Relaxed structures from a DFT study of the reaction Ga* + TaF5(g) → [1 Ta in Ga's place, with 2 F adsorbed]* + GaF3(g) at a top Ga atom (originally bonded to 3 O) on bare β-Ga2O3(010)

They can include metastable forms and reference structures, such as a clean host or a free molecule. Learned potentials proposed many of the starting structures, and made any amorphous part.

A slab (F2Ga47O72Ta), relaxed in r2SCAN+rVV10 with the first 40 atoms held:
122
Lattice="11.595 0 0 -2.9132 11.8541 0 0 0 27.5" pbc="T T F"
O 1.456 0.069 6.014
O 7.253 0.069 6.014
O 1.499 3.641 6.036
O 7.296 3.641 6.036
O 4.134 3.983 6
O 9.931 3.983 6
O -1.263 7.878 6
O 4.535 7.878 6
O 1.372 8.219 6.035
O 7.17 8.219 6.035
O 1.416 11.791 6.014
O 7.213 11.791 6.014
Ga 1.415 1.8 6.404
Ga 7.213 1.8 6.404
Ga -0.049 4.481 6.366
Ga 5.748 4.481 6.366
Ga 2.92 7.38 6.366
Ga 8.718 7.38 6.366
Ga 1.456 10.06 6.404
Ga 7.253 10.06 6.404
Ga 4.34 0.983 7.488
Ga 10.137 0.983 7.488
Ga 3.006 4.064 7.471
Ga 8.803 4.064 7.471
Ga -0.135 7.796 7.471
Ga 5.663 7.796 7.471
Ga -1.469 10.877 7.488
Ga 4.329 10.877 7.488
O 0.099 5.854 7.574
O 5.896 5.854 7.574
O 2.772 6.006 7.574
O 8.57 6.006 7.574
O 0.068 2.008 7.723
O 5.866 2.008 7.723
O 2.818 2.07 7.684
O 8.616 2.07 7.684
O 0.053 9.79 7.684
O 5.85 9.79 7.684
O 2.803 9.852 7.722
O 8.6 9.852 7.722
O 9.992 4.08 9.044
O -1.337 7.764 9.048
O 4.455 7.792 9.019
O 1.505 0.002 9.098
O 4.293 0.016 9.103
O 10.09 0.011 9.095
O 1.577 3.881 9.105
O 4.206 4.082 9.052
O 1.284 7.976 9.106
O 7.112 7.98 9.141
O 4.364 11.839 9.122
Ga 1.329 1.907 9.239
O 7.351 3.875 9.167
Ga 0.029 4.913 9.183
Ga 5.812 4.944 9.212
Ga 2.837 6.95 9.176
Ga 8.644 6.914 9.215
Ga 1.541 9.959 9.226
Ga 7.111 1.89 9.265
Ga 7.341 9.956 9.254
Ga 3.021 4.041 10.535
Ga 8.841 4.017 10.526
Ga -0.167 7.801 10.531
Ga 5.602 7.881 10.506
Ga 4.293 1.011 10.64
Ga 10.111 1.027 10.601
O 0.103 9.77 10.643
O 5.899 9.78 10.604
Ga 4.356 10.783 10.632
Ga -1.393 10.881 10.642
O 0.126 1.903 10.72
O 2.769 2.083 10.655
O 8.555 2.08 10.678
O 0.014 5.898 10.703
O 2.827 5.941 10.676
O 8.574 5.911 10.749
O 5.877 5.998 10.707
O 2.727 9.959 10.722
O 8.589 10.013 10.716
O 5.918 1.848 10.775
O 4.281 4.036 12.031
O -1.419 7.864 12.032
O 4.4 7.948 12.024
O 1.511 3.895 12.097
O 10.013 3.909 12.09
O 1.37 7.953 12.09
O 1.557 0.006 12.216
O 10.049 0.065 12.224
Ga 1.477 9.913 12.225
O 1.265 11.829 12.17
O 4.5 11.79 12.22
Ga 1.342 1.927 12.303
O 7.136 3.805 12.32
Ga -0.034 4.935 12.318
Ga 5.756 5.09 12.346
Ga 2.897 6.89 12.285
O 7.244 8.203 12.345
Ga 6.994 1.875 12.363
Ga 8.634 6.908 12.365
Ga 7.729 10.076 12.393
Ga 10.19 1.463 13.42
Ga 2.954 4.147 13.36
Ga 8.661 4.093 13.409
Ga -0.088 7.708 13.353
Ga 5.68 7.927 13.401
O 0.081 9.515 13.64
Ga 4.155 1.024 13.703
O 2.912 2.337 13.659
O 2.705 10.032 13.733
Ga -1.239 10.778 13.737
O 0.191 2.024 13.768
O 8.581 2.22 13.754
O 8.639 5.82 13.806
O 2.883 5.873 13.775
O -0.025 5.988 13.781
O 5.796 6.183 13.777
O 5.966 1.169 13.88
O 5.502 9.703 13.936
O 8.689 10.194 13.939
Ta 4.159 11.035 13.974
F 0.019 11.838 14.755
F 4.393 11.567 15.755

A slab (F2Ga47O72Ta), relaxed in r2SCAN+rVV10 with the first 40 atoms held:
122
Lattice="11.595 0 0 -2.9132 11.8541 0 0 0 27.5" pbc="T T F"
O 1.456 0.069 6.014
O 7.253 0.069 6.014
O 1.499 3.641 6.036
O 7.296 3.641 6.036
O 4.134 3.983 6
O 9.931 3.983 6
O -1.263 7.878 6
O 4.535 7.878 6
O 1.372 8.219 6.035
O 7.17 8.219 6.035
O 1.416 11.791 6.014
O 7.213 11.791 6.014
Ga 1.415 1.8 6.404
Ga 7.213 1.8 6.404
Ga -0.049 4.481 6.366
Ga 5.748 4.481 6.366
Ga 2.92 7.38 6.366
Ga 8.718 7.38 6.366
Ga 1.456 10.06 6.404
Ga 7.253 10.06 6.404
Ga 4.34 0.983 7.488
Ga 10.137 0.983 7.488
Ga 3.006 4.064 7.471
Ga 8.803 4.064 7.471
Ga -0.135 7.796 7.471
Ga 5.663 7.796 7.471
Ga -1.469 10.877 7.488
Ga 4.329 10.877 7.488
O 0.099 5.854 7.574
O 5.896 5.854 7.574
O 2.772 6.006 7.574
O 8.57 6.006 7.574
O 0.068 2.008 7.723
O 5.866 2.008 7.723
O 2.818 2.07 7.684
O 8.616 2.07 7.684
O 0.053 9.79 7.684
O 5.85 9.79 7.684
O 2.803 9.852 7.722
O 8.6 9.852 7.722
O 1.497 0.007 9.085
O 4.29 0.003 9.085
O 10.093 0.019 9.097
O 1.556 3.884 9.125
O 7.348 3.871 9.133
O 4.191 4.067 9.055
O 9.973 4.095 9.054
O -1.322 7.782 9.052
O 4.465 7.789 9.053
O 1.308 7.982 9.139
O 7.082 7.983 9.12
O 4.378 11.817 9.139
Ga 1.329 1.915 9.249
Ga 0.007 4.927 9.199
Ga 5.806 4.92 9.192
Ga 2.854 6.924 9.2
Ga 8.643 6.954 9.191
Ga 1.56 9.952 9.231
Ga 7.319 9.963 9.204
Ga 7.122 1.879 9.259
Ga 3.015 3.993 10.547
Ga 8.785 4.055 10.535
Ga -0.164 7.832 10.55
Ga 4.306 1.022 10.595
Ga 10.103 1.049 10.614
O 2.772 2.067 10.631
Ga 5.629 7.829 10.558
O 8.575 9.924 10.645
Ga -1.441 10.861 10.594
O 0.132 1.883 10.728
O 8.548 2.077 10.663
O 0.047 5.94 10.712
O 2.802 5.89 10.702
O 5.812 5.93 10.702
O 8.568 5.967 10.715
O 0.099 9.797 10.67
O 5.915 9.795 10.676
O 2.719 10.004 10.737
Ga 4.351 10.824 10.703
O 5.952 1.811 10.779
O 10.03 4.005 12.015
O 4.352 7.889 12.024
O 10.052 0.027 12.147
O 4.257 3.89 12.096
O -1.437 7.938 12.073
O 4.141 0.059 12.183
O 1.452 3.801 12.187
O 7.223 3.857 12.153
O 1.344 8.012 12.152
O 7.066 8.051 12.198
Ga 1.491 9.99 12.244
Ga 7.415 9.995 12.152
O -1.419 11.771 12.223
Ga 7.164 1.878 12.335
Ga -0.027 4.964 12.318
Ga 5.746 4.988 12.316
Ga 2.839 6.872 12.297
Ga 8.604 6.935 12.333
O 4.531 11.747 12.318
Ga 1.146 1.847 12.389
Ga 2.896 4.085 13.405
Ga 8.718 4.137 13.358
Ga -0.095 7.739 13.398
Ga 5.59 7.758 13.437
Ga -1.58 10.408 13.449
Ga 4.362 1.346 13.476
O 8.614 2.321 13.637
Ga 10.029 1.135 13.664
O 8.374 9.907 13.737
O 2.7 10.122 13.663
O 0.054 1.808 13.85
O 2.863 2.256 13.816
O 2.833 5.825 13.766
O 8.628 5.861 13.779
O -0.028 6.013 13.789
O 5.739 6.021 13.788
O -0.012 9.584 13.763
O 6.079 1.373 13.864
O 5.35 9.447 14.096
Ta 4.242 10.954 14.117
F 9.02 0.014 14.741
F 3.801 11.332 15.894

A slab (F2Ga47O72Ta), relaxed in r2SCAN+rVV10 with the first 40 atoms held:
122
Lattice="11.595 0 0 -2.9132 11.8541 0 0 0 27.5" pbc="T T F"
O 1.456 0.069 6.014
O 7.253 0.069 6.014
O 1.499 3.641 6.036
O 7.296 3.641 6.036
O 4.134 3.983 6
O 9.931 3.983 6
O -1.263 7.878 6
O 4.535 7.878 6
O 1.372 8.219 6.035
O 7.17 8.219 6.035
O 1.416 11.791 6.014
O 7.213 11.791 6.014
Ga 1.415 1.8 6.404
Ga 7.213 1.8 6.404
Ga -0.049 4.481 6.366
Ga 5.748 4.481 6.366
Ga 2.92 7.38 6.366
Ga 8.718 7.38 6.366
Ga 1.456 10.06 6.404
Ga 7.253 10.06 6.404
Ga 4.34 0.983 7.488
Ga 10.137 0.983 7.488
Ga 3.006 4.064 7.471
Ga 8.803 4.064 7.471
Ga -0.135 7.796 7.471
Ga 5.663 7.796 7.471
Ga -1.469 10.877 7.488
Ga 4.329 10.877 7.488
O 0.099 5.854 7.574
O 5.896 5.854 7.574
O 2.772 6.006 7.574
O 8.57 6.006 7.574
O 0.068 2.008 7.723
O 5.866 2.008 7.723
O 2.818 2.07 7.684
O 8.616 2.07 7.684
O 0.053 9.79 7.684
O 5.85 9.79 7.684
O 2.803 9.852 7.722
O 8.6 9.852 7.722
O 4.216 4.067 9.045
O 10.016 4.062 9.029
O -1.328 7.772 9.047
O 4.476 7.787 9.031
O 4.301 0.032 9.122
O 10.076 0.019 9.087
O 1.593 3.866 9.102
O 1.292 7.976 9.107
O 7.113 7.993 9.135
O -1.421 11.836 9.112
O 4.363 11.841 9.132
Ga 1.357 1.889 9.239
Ga 7.104 1.89 9.212
O 7.37 3.872 9.152
Ga 0.052 4.903 9.178
Ga 5.818 4.935 9.205
Ga 8.647 6.937 9.201
Ga 2.855 6.954 9.181
Ga 1.524 9.969 9.227
Ga 7.334 9.965 9.264
Ga 3.038 4.025 10.536
Ga 8.874 4.058 10.5
Ga -0.151 7.789 10.533
Ga 5.64 7.875 10.528
Ga 10.168 1.015 10.593
O 0.084 9.773 10.646
O 5.874 9.812 10.623
Ga 4.318 0.994 10.694
O 0.154 1.911 10.721
O 2.792 2.066 10.668
O 8.586 2.09 10.658
O 0.006 5.875 10.703
O 2.81 5.917 10.665
O 8.59 5.918 10.721
O 5.883 5.976 10.695
O 2.709 9.968 10.723
Ga -1.455 10.845 10.661
Ga 4.329 10.806 10.668
O 5.942 1.868 10.754
O 8.494 10.059 10.773
O 4.29 4.029 12.034
O -1.422 7.863 12.018
O 4.368 7.902 11.991
Ga 7.274 1.914 12.12
O 1.529 3.866 12.111
O 10.011 3.906 12.091
O 1.34 7.92 12.066
O 9.993 0.14 12.224
O 7.167 8.11 12.192
Ga 1.468 9.881 12.226
O -1.344 11.843 12.223
O 1.317 11.815 12.235
O 7.305 0.014 12.265
Ga 1.369 1.9 12.317
O 7.153 3.828 12.287
Ga -0.012 4.913 12.32
Ga 5.748 5.105 12.342
Ga 2.875 6.858 12.283
Ga 8.617 6.932 12.328
Ga 7.425 10.071 12.437
Ga -0.105 7.69 13.349
Ga 10.19 1.507 13.425
Ga 2.975 4.108 13.372
Ga 8.655 4.142 13.399
Ga 5.649 7.939 13.36
O 0.064 9.503 13.638
O 5.666 9.806 13.603
O 8.548 2.245 13.721
O 2.953 2.293 13.675
O 2.801 9.782 13.662
Ga -1.351 10.686 13.695
O 0.197 2.043 13.774
O 2.857 5.838 13.773
O 8.62 5.863 13.79
O -0.045 5.969 13.78
O 5.766 6.196 13.781
Ga 4.068 0.872 13.854
O 8.588 10.102 13.868
Ta 4.046 11.01 14.029
O 5.796 0.69 14.37
F -0.204 11.781 14.801
F 4.614 10.999 15.817

A slab (F2Ga47O72Ta), relaxed in r2SCAN+rVV10 with the first 40 atoms held:
122
Lattice="11.595 0 0 -2.9132 11.8541 0 0 0 27.5" pbc="T T F"
O 1.456 0.069 6.014
O 7.253 0.069 6.014
O 1.499 3.641 6.036
O 7.296 3.641 6.036
O 4.134 3.983 6
O 9.931 3.983 6
O -1.263 7.878 6
O 4.535 7.878 6
O 1.372 8.219 6.035
O 7.17 8.219 6.035
O 1.416 11.791 6.014
O 7.213 11.791 6.014
Ga 1.415 1.8 6.404
Ga 7.213 1.8 6.404
Ga -0.049 4.481 6.366
Ga 5.748 4.481 6.366
Ga 2.92 7.38 6.366
Ga 8.718 7.38 6.366
Ga 1.456 10.06 6.404
Ga 7.253 10.06 6.404
Ga 4.34 0.983 7.488
Ga 10.137 0.983 7.488
Ga 3.006 4.064 7.471
Ga 8.803 4.064 7.471
Ga -0.135 7.796 7.471
Ga 5.663 7.796 7.471
Ga -1.469 10.877 7.488
Ga 4.329 10.877 7.488
O 0.099 5.854 7.574
O 5.896 5.854 7.574
O 2.772 6.006 7.574
O 8.57 6.006 7.574
O 0.068 2.008 7.723
O 5.866 2.008 7.723
O 2.818 2.07 7.684
O 8.616 2.07 7.684
O 0.053 9.79 7.684
O 5.85 9.79 7.684
O 2.803 9.852 7.722
O 8.6 9.852 7.722
O 4.211 4.076 9.024
O -1.343 7.78 9.032
O 4.413 7.797 8.995
O 4.313 0.022 9.137
O 10.1 0.029 9.125
O 1.563 3.863 9.128
O 7.367 3.88 9.135
O 9.971 4.105 9.06
O 1.279 7.985 9.12
O 7.08 8.002 9.121
O 4.376 11.822 9.135
O -1.401 11.852 9.089
Ga 7.146 1.882 9.222
Ga 0.019 4.906 9.191
Ga 5.817 4.929 9.189
Ga 2.814 6.924 9.186
Ga 8.621 6.957 9.195
Ga 1.553 9.969 9.197
Ga 1.345 1.897 9.269
Ga 7.311 9.978 9.252
Ga 3.049 3.982 10.52
Ga 8.802 4.103 10.548
Ga -0.198 7.783 10.512
Ga 5.55 7.881 10.473
O 2.821 2.06 10.618
O 0.088 9.775 10.626
O 5.862 9.768 10.603
Ga -1.412 10.906 10.634
Ga 4.341 1.019 10.708
Ga 10.135 1 10.691
O 5.986 1.831 10.737
O 8.579 2.055 10.674
O 0.073 5.915 10.704
O 2.809 5.88 10.666
O 5.876 6.012 10.653
O 2.729 9.96 10.732
O 8.61 9.964 10.692
Ga 4.35 10.809 10.678
O 0.167 1.825 10.774
O 8.595 6.027 10.755
O 4.321 3.996 11.97
O 10.076 4.004 12.014
O 4.396 7.866 11.995
O 7.314 3.96 12.054
O -1.378 7.91 12.067
O 1.451 7.969 12.116
Ga 1.368 9.924 12.083
Ga 7.205 2.011 12.186
O 1.516 3.778 12.204
O -1.276 11.825 12.233
O 7.095 11.802 12.243
Ga 0.042 4.935 12.325
Ga 5.796 5.053 12.26
Ga 2.907 6.792 12.286
O 1.43 11.812 12.271
Ga 8.641 6.965 12.405
Ga 7.835 10.055 12.391
O 4.389 11.755 12.355
Ga 1.211 1.855 12.458
O 7.212 8.252 12.491
Ga 8.769 4.145 13.35
Ga 3.058 3.997 13.368
Ga -0.014 7.724 13.353
Ga 5.597 7.808 13.434
F 5.787 2.097 13.507
O 8.551 2.321 13.589
O 0.24 9.551 13.642
O 3.008 2.199 13.724
O 5.857 6.071 13.736
Ga 9.983 1.091 13.789
O 0.007 1.805 13.849
O 2.95 5.747 13.751
O 8.714 5.853 13.823
O 0.063 6.009 13.779
Ga -1.167 10.775 13.785
Ga 4.313 0.868 13.918
O 8.793 10.109 13.938
O 4.855 9.318 14.216
Ta 4.456 11.129 14.154
O 2.77 11.653 14.749
O 8.859 0.059 14.882
F -0.081 11.802 14.887

A slab (F2Ga47O72Ta), relaxed in r2SCAN+rVV10 with the first 40 atoms held:
122
Lattice="11.595 0 0 -2.9132 11.8541 0 0 0 27.5" pbc="T T F"
O 1.456 0.069 6.014
O 7.253 0.069 6.014
O 1.499 3.641 6.036
O 7.296 3.641 6.036
O 4.134 3.983 6
O 9.931 3.983 6
O -1.263 7.878 6
O 4.535 7.878 6
O 1.372 8.219 6.035
O 7.17 8.219 6.035
O 1.416 11.791 6.014
O 7.213 11.791 6.014
Ga 1.415 1.8 6.404
Ga 7.213 1.8 6.404
Ga -0.049 4.481 6.366
Ga 5.748 4.481 6.366
Ga 2.92 7.38 6.366
Ga 8.718 7.38 6.366
Ga 1.456 10.06 6.404
Ga 7.253 10.06 6.404
Ga 4.34 0.983 7.488
Ga 10.137 0.983 7.488
Ga 3.006 4.064 7.471
Ga 8.803 4.064 7.471
Ga -0.135 7.796 7.471
Ga 5.663 7.796 7.471
Ga -1.469 10.877 7.488
Ga 4.329 10.877 7.488
O 0.099 5.854 7.574
O 5.896 5.854 7.574
O 2.772 6.006 7.574
O 8.57 6.006 7.574
O 0.068 2.008 7.723
O 5.866 2.008 7.723
O 2.818 2.07 7.684
O 8.616 2.07 7.684
O 0.053 9.79 7.684
O 5.85 9.79 7.684
O 2.803 9.852 7.722
O 8.6 9.852 7.722
O 4.236 4.068 9.009
O 9.986 4.102 9.045
O 4.443 7.791 9.023
O 1.491 0 9.093
O 1.58 3.87 9.123
O 7.368 3.866 9.137
O -1.305 7.761 9.06
O 1.296 7.985 9.124
O 7.093 7.991 9.132
O 4.377 11.825 9.142
O 7.169 11.849 9.085
O 4.305 0.048 9.152
Ga 1.369 1.902 9.242
Ga 7.112 1.881 9.208
Ga 0.033 4.91 9.198
Ga 5.835 4.937 9.187
Ga 2.835 6.927 9.19
Ga 8.65 6.96 9.197
Ga 1.535 9.984 9.22
Ga 7.311 9.95 9.234
Ga 3.095 3.977 10.506
Ga 8.836 4.101 10.53
Ga 5.579 7.868 10.529
Ga 10.102 0.953 10.628
O 2.805 2.078 10.601
O 8.592 2.057 10.621
Ga -0.137 7.776 10.555
O 5.868 9.779 10.627
Ga -1.416 10.888 10.634
O 0.07 1.895 10.674
O 0.07 5.863 10.743
O 2.804 5.863 10.664
O 5.862 5.987 10.667
O 8.576 5.986 10.731
O 0.097 9.808 10.659
O 2.696 10.002 10.729
O 8.587 9.975 10.677
Ga 4.329 10.792 10.683
Ga 4.307 1.011 10.757
O 5.981 1.805 10.785
O 4.299 3.941 11.983
O 10.062 3.975 12.043
O -1.431 7.891 12.036
O 4.374 7.858 12.013
Ga 7.341 1.937 12.084
O 7.266 3.899 12.065
O 1.338 7.942 12.056
O 1.55 0.048 12.204
Ga 1.428 9.946 12.193
O 7.063 11.822 12.194
Ga 5.765 5.023 12.262
Ga 2.85 6.828 12.272
Ga 7.688 10.008 12.322
O 4.274 0.045 12.367
Ga 0.888 1.847 12.361
O 1.482 3.655 12.401
Ga 0.045 4.916 12.389
Ga 8.61 6.938 12.372
O 7.144 8.168 12.373
O 4.384 11.779 12.354
Ga 8.716 4.129 13.346
Ga -0.099 7.739 13.354
Ga 3.103 4 13.461
Ga 5.568 7.767 13.475
F 2.808 9.742 13.473
O 8.466 2.294 13.59
O 0.094 9.565 13.631
O 2.87 5.763 13.71
O 5.801 6.019 13.746
Ga -1.307 10.772 13.717
Ga 9.88 1.01 13.809
O 8.649 5.838 13.802
O -0.011 6.028 13.808
O -0.11 1.76 13.876
O 8.65 10.116 13.864
Ga 4.217 0.847 14.087
Ta 4.336 11.034 14.14
O 3.605 2.499 14.299
O 5.168 9.332 14.294
F 2.641 0.015 14.834
O 8.734 0.022 14.829
O 5.769 0.164 14.809

A slab (F2Ga47O72Ta), relaxed in r2SCAN+rVV10 with the first 40 atoms held:
122
Lattice="11.595 0 0 -2.9132 11.8541 0 0 0 27.5" pbc="T T F"
O 1.456 0.069 6.014
O 7.253 0.069 6.014
O 1.499 3.641 6.036
O 7.296 3.641 6.036
O 4.134 3.983 6
O 9.931 3.983 6
O -1.263 7.878 6
O 4.535 7.878 6
O 1.372 8.219 6.035
O 7.17 8.219 6.035
O 1.416 11.791 6.014
O 7.213 11.791 6.014
Ga 1.415 1.8 6.404
Ga 7.213 1.8 6.404
Ga -0.049 4.481 6.366
Ga 5.748 4.481 6.366
Ga 2.92 7.38 6.366
Ga 8.718 7.38 6.366
Ga 1.456 10.06 6.404
Ga 7.253 10.06 6.404
Ga 4.34 0.983 7.488
Ga 10.137 0.983 7.488
Ga 3.006 4.064 7.471
Ga 8.803 4.064 7.471
Ga -0.135 7.796 7.471
Ga 5.663 7.796 7.471
Ga -1.469 10.877 7.488
Ga 4.329 10.877 7.488
O 0.099 5.854 7.574
O 5.896 5.854 7.574
O 2.772 6.006 7.574
O 8.57 6.006 7.574
O 0.068 2.008 7.723
O 5.866 2.008 7.723
O 2.818 2.07 7.684
O 8.616 2.07 7.684
O 0.053 9.79 7.684
O 5.85 9.79 7.684
O 2.803 9.852 7.722
O 8.6 9.852 7.722
O 4.215 4.081 9.023
O 10.001 4.095 9.036
O -1.315 7.791 9.044
O 4.325 0.021 9.133
O 10.086 0.002 9.099
O 1.564 3.868 9.127
O 7.38 3.884 9.106
O 4.461 7.781 9.059
O 1.307 7.98 9.131
O 7.092 7.99 9.141
O -1.416 11.839 9.107
O 4.375 11.828 9.13
Ga 7.13 1.888 9.175
Ga 0.035 4.925 9.193
Ga 5.827 4.929 9.18
Ga 2.848 6.92 9.203
Ga 8.653 6.972 9.186
Ga 1.545 9.966 9.246
Ga 7.331 9.954 9.236
Ga 1.337 1.885 9.282
Ga 3.042 3.967 10.502
Ga 8.833 4.108 10.5
Ga -0.151 7.831 10.539
O 2.808 2.065 10.581
O 8.609 2.064 10.581
Ga 5.611 7.846 10.57
O 5.887 9.765 10.65
Ga 4.355 10.78 10.644
Ga 10.133 0.949 10.663
Ga 4.319 1.023 10.689
O 5.935 1.923 10.693
O 0.041 5.928 10.706
O 2.829 5.875 10.7
O 5.838 5.947 10.683
O 8.589 5.988 10.711
O 0.126 9.793 10.679
O 2.741 9.958 10.748
O 8.605 9.963 10.681
Ga -1.389 10.886 10.665
O 0.123 1.823 10.775
Ga 7.312 2.011 11.985
O 4.225 3.869 12.046
O 7.268 3.91 12.025
O 10 3.971 12.028
O 4.465 7.833 12.126
O -1.396 7.888 12.057
O 1.414 7.957 12.117
O 7.188 0.087 12.193
O 1.359 3.772 12.206
Ga 5.712 4.934 12.239
O 6.978 11.752 12.178
O 4.275 0.024 12.291
Ga -0.063 4.968 12.32
Ga 2.906 6.848 12.308
O 7.162 8.087 12.33
Ga 1.588 9.904 12.31
Ga 7.653 9.962 12.297
O -1.36 11.846 12.27
Ga 8.659 6.903 12.359
Ga 0.974 1.861 12.534
Ga 2.863 4.06 13.352
Ga 8.681 4.089 13.359
Ga -0.049 7.722 13.367
Ga 5.707 7.561 13.527
O 8.377 2.244 13.588
O 0.136 9.535 13.674
O 2.994 9.943 13.677
Ga -1.338 10.647 13.714
Ga 9.755 0.885 13.803
O 2.67 2.283 13.786
O 2.883 5.788 13.762
O 5.837 5.81 13.779
O 8.671 5.809 13.796
O -0.008 6.006 13.794
Ga 3.843 0.927 13.867
O -0.266 1.717 13.878
O 8.61 10.024 13.851
Ta 3.892 11.498 13.999
O 5.54 0.909 14.582
F 5.561 8.877 14.667
O 5.614 11.644 14.702
F -0.301 11.753 14.88
